Relaxed crystal structures

RuWO5 (C2/m), relaxed in r2SCAN+rVV10:
{"group": "C2/m", "cell": {"a": 23.909, "b": 5.59, "c": 14.522, "beta": 125.31}, "sites": [["Ru", "4i", 0.0422, 0, 0.2278], ["Ru", "4i", 0.2066, 0, 0.5264], ["Ru", "4i", 0.2944, 0, 0.9763], ["Ru", "4i", 0.4569, 0, 0.2741], ["W", "4i", 0.1221, 0, 0.9991], ["W", "4i", 0.1277, 0, 0.7534], ["W", "4i", 0.3699, 0, 0.7461], ["W", "4i", 0.3764, 0, 0.5017], ["O", "4e", 0.25, 0.25, 0], ["O", "4f", 0.25, 0.25, 0.5], ["O", "4i", 0.036, 0, 0.9508], ["O", "4i", 0.1172, 0, 0.3812], ["O", "4i", 0.125, 0, 0.876], ["O", "4i", 0.2145, 0, 0.8047], ["O", "4i", 0.2835, 0, 0.6977], ["O", "4i", 0.3741, 0, 0.6254], ["O", "4i", 0.3752, 0, 0.1207], ["O", "4i", 0.4638, 0, 0.5556], ["O", "8j", 0.004, 0.2509, 0.7622], ["O", "8j", 0.0856, 0.2605, 0.6732], ["O", "8j", 0.0884, 0.2363, 0.1771], ["O", "8j", 0.1643, 0.2592, 0.0802], ["O", "8j", 0.1647, 0.2426, 0.5812]]}

RuWO5 (P21/c), relaxed in r2SCAN+rVV10:
{"group": "P2_1/n", "cell": {"a": 12.599, "b": 4.68, "c": 5.345, "beta": 101.68}, "sites": [["Ru", "4e", 0.1526, 0.237, 0.2924], ["W", "4e", 0.129, 0.7406, 0.7722], ["O", "4e", 1.0004, 0.0946, 0.2498], ["O", "4e", 0.1078, 0.4369, 0.9709], ["O", "4e", 0.106, 0.5529, 0.4717], ["O", "4e", 0.2973, 0.4133, 0.3764], ["O", "4e", 0.2946, 0.5572, 0.8572]]}

RuWO5 (Pnna), relaxed in r2SCAN+rVV10:
{"group": "Pnna", "cell": {"a": 4.854, "b": 4.484, "c": 14.123}, "sites": [["Ru", "4c", 0.25, 0, 0.0509], ["W", "4c", 0.25, 0, 0.6541], ["O", "8e", 0.5882, 0.2491, 0.052], ["O", "8e", 0.061, 0.2625, 0.138], ["O", "4d", 0.6044, 0.25, 0.25]]}

RuWO5 (P21/c), relaxed in r2SCAN+rVV10:
{"group": "P2_1/n", "cell": {"a": 4.852, "b": 4.469, "c": 14.127, "beta": 92.74}, "sites": [["Ru", "4e", 0.2294, -0.0048, 0.0492], ["W", "4e", 0.7411, 0.4836, 0.1541], ["O", "4e", 0.5759, 0.2297, 0.0514], ["O", "4e", 0.9015, 0.732, 0.0514], ["O", "4e", 0.0476, 0.2509, 0.1402], ["O", "4e", 0.4263, 0.7293, 0.1351], ["O", "4e", 0.6036, 0.2483, 0.2503]]}

RuWO5 (C2), relaxed in r2SCAN+rVV10:
{"group": "C2", "cell": {"a": 60.591, "b": 4.815, "c": 5.364, "beta": 91.31}, "sites": [["W", "4c", 0.0302, 0.2608, 0.0292], ["W", "4c", 0.0288, 0.7427, 0.528], ["W", "4c", 0.0869, 0.7348, 0.4049], ["W", "4c", 0.0903, 0.25, 0.9017], ["W", "4c", 0.1449, 0.7344, 0.3956], ["Ru", "4c", 0.1493, 0.2442, 0.9005], ["Ru", "4c", 0.1886, 0.2458, 0.2216], ["Ru", "4c", 0.189, 0.7511, 0.7174], ["Ru", "4c", 0.2297, 0.248, 0.5724], ["Ru", "4c", 0.2296, 0.7489, 0.0718], ["O", "2a", 0, 0.1349, 0], ["O", "2b", 0, 0.8845, 0.5], ["O", "4c", 0.022, 0.4287, 0.6816], ["O", "4c", 0.0222, 0.5723, 0.1861], ["O", "4c", 0.0373, 0.0601, 0.2987], ["O", "4c", 0.0367, 0.9343, 0.7973], ["O", "4c", 0.0591, 0.3638, 0.9615], ["O", "4c", 0.0587, 0.619, 0.4624], ["O", "4c", 0.0813, 0.9391, 0.1343], ["O", "4c", 0.0811, 0.0558, 0.633], ["O", "4c", 0.0964, 0.5666, 0.7394], ["O", "4c", 0.0961, 0.4321, 0.2423], ["O", "4c", 0.1179, 0.888, 0.4226], ["O", "4c", 0.1186, 0.1168, 0.9178], ["O", "4c", 0.1401, 0.4444, 0.6067], ["O", "4c", 0.1402, 0.5527, 0.108], ["O", "4c", 0.1589, 0.0506, 0.2187], ["O", "4c", 0.1593, 0.9309, 0.6984], ["O", "4c", 0.1781, 0.4299, 0.9049], ["O", "4c", 0.1773, 0.5692, 0.4075], ["O", "4c", 0.2002, 0.065, 0.531], ["O", "4c", 0.2001, 0.9331, 0.0307], ["O", "4c", 0.2177, 0.4303, 0.2577], ["O", "4c", 0.2182, 0.5652, 0.7574], ["O", "4c", 0.2412, 0.0618, 0.884], ["O", "4c", 0.2411, 0.9328, 0.3847]]}

RuWO5 (P-1), relaxed in r2SCAN+rVV10:
{"group": "P-1", "cell": {"a": 6.729, "b": 4.764, "c": 5.314, "alpha": 90.51, "beta": 102.05, "gamma": 110.78}, "sites": [["Ru", "2i", 0.3101, 0.4056, 0.2992], ["W", "2i", 0.2574, 0.8762, 0.791], ["O", "2i", 0.01, 0.1086, 0.2519], ["O", "2i", 0.2145, 0.5496, 0.9794], ["O", "2i", 0.2217, 0.6687, 0.4859], ["O", "2i", 0.6025, 0.7383, 0.3551], ["O", "2i", 0.5904, 0.8722, 0.8739]]}

RuWO5 (Cc), relaxed in r2SCAN+rVV10:
{"group": "Cc", "cell": {"a": 61.566, "b": 4.827, "c": 5.323, "beta": 91.17}, "sites": [["W", "4a", 0.0275, 0.2408, 0.012], ["W", "4a", 0.0877, 0.7306, 0.4335], ["W", "4a", 0.1481, 0.2423, 0.9443], ["W", "4a", 0.2085, 0.7318, 0.3676], ["W", "4a", 0.2682, 0.2429, 0.7917], ["Ru", "4a", 0.3106, 0.2473, 0.1513], ["Ru", "4a", 0.3503, 0.2494, 0.5113], ["Ru", "4a", 0.3905, 0.2503, 0.8685], ["Ru", "4a", 0.4308, 0.2565, 0.2188], ["Ru", "4a", 0.4698, 0.2309, 0.5262], ["O", "4a", 0.0005, 0.1166, 0.0081], ["O", "4a", 0.0235, 0.4396, 0.685], ["O", "4a", 0.0382, 0.0522, 0.2849], ["O", "4a", 0.0605, 0.3743, 0.9656], ["O", "4a", 0.0842, 0.9491, 0.1571], ["O", "4a", 0.0982, 0.5632, 0.7541], ["O", "4a", 0.121, 0.8707, 0.4388], ["O", "4a", 0.1446, 0.4363, 0.6152], ["O", "4a", 0.1586, 0.0541, 0.2177], ["O", "4a", 0.1813, 0.3721, 0.8971], ["O", "4a", 0.205, 0.9481, 0.088], ["O", "4a", 0.2189, 0.5634, 0.6862], ["O", "4a", 0.2417, 0.8778, 0.3601], ["O", "4a", 0.2616, 0.4378, 0.5177], ["O", "4a", 0.28, 0.0682, 0.1274], ["O", "4a", 0.2977, 0.4209, 0.8308], ["O", "4a", 0.3214, 0.0661, 0.4658], ["O", "4a", 0.3386, 0.4338, 0.1969], ["O", "4a", 0.3617, 0.065, 0.825], ["O", "4a", 0.3791, 0.4347, 0.5547], ["O", "4a", 0.402, 0.0697, 0.1845], ["O", "4a", 0.4194, 0.433, 0.9087], ["O", "4a", 0.4412, 0.0646, 0.5314], ["O", "4a", 0.4596, 0.4443, 0.2175], ["O", "4a", 0.4792, 0.0558, 0.8184]]}

RuWO5 (P-1), relaxed in r2SCAN+rVV10:
{"group": "P-1", "cell": {"a": 31.205, "b": 4.787, "c": 5.296, "alpha": 90.11, "beta": 90.96, "gamma": 94.42}, "sites": [["W", "2i", 0.0711, 0.2832, 0.7372], ["W", "2i", 0.0504, 0.7719, 0.2305], ["W", "2i", 0.1719, 0.8424, 0.1948], ["W", "2i", 0.1914, 0.3492, 0.7013], ["W", "2i", 0.2915, 0.8882, 0.1504], ["Ru", "2i", 0.3042, 0.4002, 0.6533], ["Ru", "2i", 0.3795, 0.4387, 0.9748], ["Ru", "2i", 0.3807, 0.9427, 0.4656], ["Ru", "2i", 0.4602, 0.4802, 0.3224], ["Ru", "2i", 0.46, 0.981, 0.8223], ["O", "2i", 0.002, 0.1268, 0.7519], ["O", "2i", 0.0466, 0.4703, 0.44], ["O", "2i", 0.0463, 0.5794, 0.9289], ["O", "2i", 0.0749, 0.0935, 0.0364], ["O", "2i", 0.0748, 0.9853, 0.526], ["O", "2i", 0.1234, 0.4386, 0.7189], ["O", "2i", 0.1195, 0.686, 0.2139], ["O", "2i", 0.1668, 0.029, 0.8944], ["O", "2i", 0.1668, 0.1382, 0.4069], ["O", "2i", 0.1959, 0.6505, 0.4927], ["O", "2i", 0.196, 0.5435, 1.0011], ["O", "2i", 0.2395, 0.0072, 0.1817], ["O", "2i", 0.2436, 0.2321, 0.6809], ["O", "2i", 0.2844, 0.5847, 0.3581], ["O", "2i", 0.2842, 0.7007, 0.8562], ["O", "2i", 0.3214, 0.2149, 0.9751], ["O", "2i", 0.3224, 0.0894, 0.4511], ["O", "2i", 0.3597, 0.6107, 0.6546], ["O", "2i", 0.3573, 0.7493, 0.1585], ["O", "2i", 0.4026, 0.2702, 0.2838], ["O", "2i", 0.4024, 0.1338, 0.7834], ["O", "2i", 0.4365, 0.6487, 0.0064], ["O", "2i", 0.4376, 0.7884, 0.5051], ["O", "2i", 0.4827, 0.3079, 0.6367], ["O", "2i", 0.4829, 0.175, 0.1361]]}

RuWO5 (P21), relaxed in r2SCAN+rVV10:
{"group": "P2_1", "cell": {"a": 12.576, "b": 4.782, "c": 5.321, "beta": 102.19}, "sites": [["W", "2a", 0.0225, 0.253, 0.2636], ["W", "2a", 0.2762, 0.7374, 0.8266], ["Ru", "2a", 0.3085, 0.2422, 0.3449], ["Ru", "2a", 0.4973, 0.2455, 0.7565], ["O", "2a", 0.0379, 0.5485, 0.0594], ["O", "2a", 0.0375, 0.4429, 0.5691], ["O", "2a", 0.1449, 0.8843, 0.8002], ["O", "2a", 0.1553, 0.1087, 0.3034], ["O", "2a", 0.2602, 0.4371, 0.0254], ["O", "2a", 0.2596, 0.5564, 0.5258], ["O", "2a", 0.3502, 0.0546, 0.6909], ["O", "2a", 0.3563, 0.9188, 0.1675], ["O", "2a", 0.4502, 0.425, 0.4108], ["O", "2a", 0.4444, 0.5716, 0.9106]]}

TiWO5 (P21/c), no spin, relaxed in r2SCAN+rVV10:
{"group": "P2_1/n", "cell": {"a": 12.49, "b": 4.745, "c": 5.385, "beta": 103.44}, "sites": [["Ti", "4e", 0.1482, 0.245, 0.2605], ["W", "4e", 0.1341, 0.7557, 0.7628], ["O", "4e", 0.9999, 0.1008, 0.2516], ["O", "4e", 0.1112, 0.4437, 0.9756], ["O", "4e", 0.1079, 0.5531, 0.4804], ["O", "4e", 0.2952, 0.4194, 0.3764], ["O", "4e", 0.2963, 0.5598, 0.8604]]}

TiWO5 (P-1), no spin, relaxed in r2SCAN+rVV10:
{"group": "P-1", "cell": {"a": 31.032, "b": 4.815, "c": 5.323, "alpha": 89.86, "beta": 92.33, "gamma": 94.73}, "sites": [["W", "2i", 0.071, 0.2821, 0.7472], ["W", "2i", 0.051, 0.7715, 0.2374], ["W", "2i", 0.1732, 0.8506, 0.2255], ["W", "2i", 0.1921, 0.358, 0.7355], ["W", "2i", 0.2944, 0.9038, 0.1759], ["Ti", "2i", 0.3042, 0.4042, 0.6635], ["Ti", "2i", 0.3801, 0.4565, 1.0287], ["Ti", "2i", 0.3827, 0.9435, 0.512], ["Ti", "2i", 0.4617, 0.4721, 0.3302], ["Ti", "2i", 0.459, 0.9831, 0.8387], ["O", "2i", 0.0019, 0.1297, 0.753], ["O", "2i", 0.0471, 0.4747, 0.4507], ["O", "2i", 0.0469, 0.5771, 0.9404], ["O", "2i", 0.0751, 0.0926, 0.0463], ["O", "2i", 0.0748, 0.9894, 0.5366], ["O", "2i", 0.1238, 0.439, 0.7379], ["O", "2i", 0.1203, 0.6927, 0.2349], ["O", "2i", 0.1677, 0.0376, 0.9259], ["O", "2i", 0.1682, 0.1411, 0.4362], ["O", "2i", 0.197, 0.6534, 0.5219], ["O", "2i", 0.1968, 0.5526, 1.0305], ["O", "2i", 0.2418, 0.0091, 0.2159], ["O", "2i", 0.2441, 0.2385, 0.7242], ["O", "2i", 0.2863, 0.5906, 0.3932], ["O", "2i", 0.2859, 0.7033, 0.8984], ["O", "2i", 0.3239, 0.2233, 1.015], ["O", "2i", 0.324, 0.089, 0.5001], ["O", "2i", 0.3597, 0.5978, 0.7106], ["O", "2i", 0.3597, 0.7511, 0.209], ["O", "2i", 0.404, 0.2699, 0.3227], ["O", "2i", 0.404, 0.1255, 0.8215], ["O", "2i", 0.4377, 0.6457, 0.035], ["O", "2i", 0.4375, 0.7898, 0.5341], ["O", "2i", 0.4833, 0.3113, 0.6438], ["O", "2i", 0.4832, 0.1729, 0.1432]]}

RuWO5 (Cc), relaxed in r2SCAN+rVV10:
{"group": "Cc", "cell": {"a": 36.873, "b": 4.835, "c": 5.34, "beta": 94.56}, "sites": [["Ru", "4a", 0, 0.23, 0], ["Ru", "4a", 0.065, 0.2573, 0.7409], ["Ru", "4a", 0.1317, 0.2475, 0.4325], ["W", "4a", 0.2024, 0.243, 0.12], ["W", "4a", 0.3022, 0.2574, 0.3121], ["W", "4a", 0.4033, 0.2404, 0.4182], ["O", "4a", 0.0168, 0.445, 0.7029], ["O", "4a", 0.0477, 0.0647, 0.0419], ["O", "4a", 0.0845, 0.4312, 0.4443], ["O", "4a", 0.1134, 0.0716, 0.7364], ["O", "4a", 0.1529, 0.4206, 0.1267], ["O", "4a", 0.1827, 0.0673, 0.4432], ["O", "4a", 0.2133, 0.4386, 0.8552], ["O", "4a", 0.2465, 0.1217, 0.2214], ["O", "4a", 0.2847, 0.4473, 0.572], ["O", "4a", 0.3081, 0.0621, 0.9884], ["O", "4a", 0.3475, 0.3723, 0.3392], ["O", "4a", 0.3855, 0.0497, 0.6772], ["O", "4a", 0.4096, 0.4417, 0.0981], ["O", "4a", 0.4485, 0.1175, 0.4456], ["O", "4a", 0.4842, 0.4438, 0.7816]]}
